Relaxed structures: In0.5Al0.125Ga0.375P/In0.5Al0.375Ga0.125P on GaAs(001)

Each layer is strained to the substrate's lattice, and an alloy is one quasirandom cell.

A superlattice of the two layers (Al10Ga10In28P48), relaxed in r2SCAN:
96
Lattice="7.9917 0 0 0 7.9917 0 0 0 34.031" pbc="T T T"
Al 4.032 4.033 0.742
In 7.948 7.942 0.729
In 7.953 4.03 0.772
In 4.032 7.949 0.77
P 2.112 4.022 2.087
P 5.875 4.089 2.211
P 1.983 7.977 2.205
P 6.002 7.888 2.328
In 2.037 2.042 3.64
In 5.959 2.029 3.675
In 2.032 5.959 3.68
Ga 5.958 5.95 3.657
P 7.879 5.884 5.012
P 0.01 2.11 5.121
P 4.11 5.993 5.125
P 3.988 1.997 5.235
Ga 4.025 4.028 6.46
Ga 7.954 4.032 6.451
Al 4.028 7.961 6.467
In 7.954 7.96 6.456
P 1.993 4.101 7.698
P 5.991 3.997 7.804
P 2.103 7.881 7.799
P 5.883 0.004 7.907
Ga 2.029 5.957 9.135
Ga 5.964 5.964 9.146
In 2.03 2.028 9.152
Ga 5.959 2.032 9.157
P 0.002 5.995 10.378
P 7.88 1.985 10.489
P 3.994 5.875 10.483
P 4.108 2.109 10.599
In 7.954 4.028 11.936
In 4.025 7.952 11.927
Al 4.029 4.03 11.954
In 7.945 7.947 11.969
P 2.094 3.987 13.281
P 2.009 0.014 13.404
P 5.894 4.113 13.398
P 5.962 7.874 13.521
In 5.959 2.034 14.838
In 2.03 5.957 14.839
In 2.043 2.042 14.88
Ga 5.952 5.953 14.869
P 7.892 5.966 16.189
P 7.978 2.014 16.311
P 4.086 5.903 16.311
P 4.024 2.097 16.433
In 7.949 7.948 17.741
Ga 4.037 4.038 17.752
In 7.956 4.032 17.785
In 4.034 7.958 17.782
P 2.116 4.027 19.102
P 5.877 4.095 19.223
P 1.985 7.98 19.217
P 6.004 7.896 19.34
In 2.04 2.044 20.652
In 5.958 2.035 20.687
In 2.039 5.965 20.696
Al 5.959 5.96 20.666
P 7.881 5.881 22.023
P 0.011 2.108 22.134
P 4.118 5.995 22.143
P 3.989 1.997 22.253
Al 4.025 4.026 23.473
Ga 7.957 4.03 23.467
Al 4.028 7.962 23.481
In 7.955 7.959 23.474
P 1.995 4.11 24.711
P 5.992 3.999 24.822
P 2.106 7.883 24.821
P 5.879 0.003 24.935
In 2.035 2.036 26.165
Al 5.968 2.034 26.172
Al 2.027 5.96 26.161
Al 5.969 5.963 26.166
P 0.003 6.001 27.39
P 7.888 1.988 27.502
P 3.998 5.876 27.495
P 4.113 2.114 27.609
In 4.03 7.958 28.94
Ga 4.034 4.032 28.97
In 7.963 4.03 28.953
In 7.955 7.954 28.986
P 2.1 3.989 30.303
P 2.017 0.014 30.422
P 5.9 4.115 30.413
P 5.969 7.878 30.533
In 2.048 2.04 31.897
In 5.96 2.036 31.852
In 2.041 5.959 31.858
Al 5.958 5.96 31.879
P 7.897 5.964 33.202
P 7.979 2.01 33.328
P 4.098 5.894 33.328
P 4.028 2.092 33.455
